Relaxed crystal structures

CuGa6Sb7Te8Cl24 (P-1), relaxed in r2SCAN+D4:
{"group": "P-1", "cell": {"a": 11.717, "b": 12.039, "c": 12.419, "alpha": 112.23, "beta": 111.46, "gamma": 100.25}, "sites": [["Cu", "1a", 0, 0, 0], ["Ga", "2i", 0.0247, 0.7142, 0.8015], ["Ga", "2i", 0.0799, 0.7838, 0.3923], ["Ga", "2i", 0.3795, 0.1678, 0.2436], ["Sb", "1e", 0.5, 0.5, 0], ["Sb", "2i", 0.2924, 0.1947, 0.6347], ["Sb", "2i", 0.3519, 0.7759, 0.0963], ["Sb", "2i", 0.358, 0.5389, 0.258], ["Te", "2i", 0.24, 0.5028, 0.9932], ["Te", "2i", 0.3937, 0.2099, 0.89], ["Te", "2i", 0.3923, 0.4678, 0.7233], ["Te", "2i", 0.4642, 0.8157, 0.3664], ["Cl", "2i", 0.0233, 0.1064, 0.6834], ["Cl", "2i", 0.0298, 0.7067, 0.9759], ["Cl", "2i", 0.0403, 0.3236, 0.5573], ["Cl", "2i", 0.0533, 0.9197, 0.8464], ["Cl", "2i", 0.1198, 0.6547, 0.2424], ["Cl", "2i", 0.1562, 0.4159, 0.3762], ["Cl", "2i", 0.2031, 0.6904, 0.7928], ["Cl", "2i", 0.2485, 0.2298, 0.1189], ["Cl", "2i", 0.2728, 0.9115, 0.5675], ["Cl", "2i", 0.2681, 0.0374, 0.2833], ["Cl", "2i", 0.4791, 0.6555, 0.573], ["Cl", "2i", 0.4762, 0.0725, 0.1384]]}

GaTeCl (Pnnm), relaxed in r2SCAN+D4:
{"group": "Pnnm", "cell": {"a": 5.866, "b": 14.519, "c": 4.092}, "sites": [["Ga", "4g", 0.4795, 0.3125, 0], ["Te", "4g", 0.2542, 0.1559, 0], ["Cl", "4g", 0.2369, 0.4267, 0]]}

ScAlTe2Cl2 (P3m1), relaxed in r2SCAN+D4:
{"group": "P3m1", "cell": {"a": 4.008, "c": 13.031}, "sites": [["Te", "1a", 0, 0, 0], ["Al", "1b", "1/3", "2/3", 0.0963], ["Cl", "1b", "1/3", "2/3", 0.2558], ["Te", "1a", 0, 0, 0.5053], ["Sc", "1c", "2/3", "1/3", 0.6293], ["Cl", "1b", "1/3", "2/3", 0.7409]]}
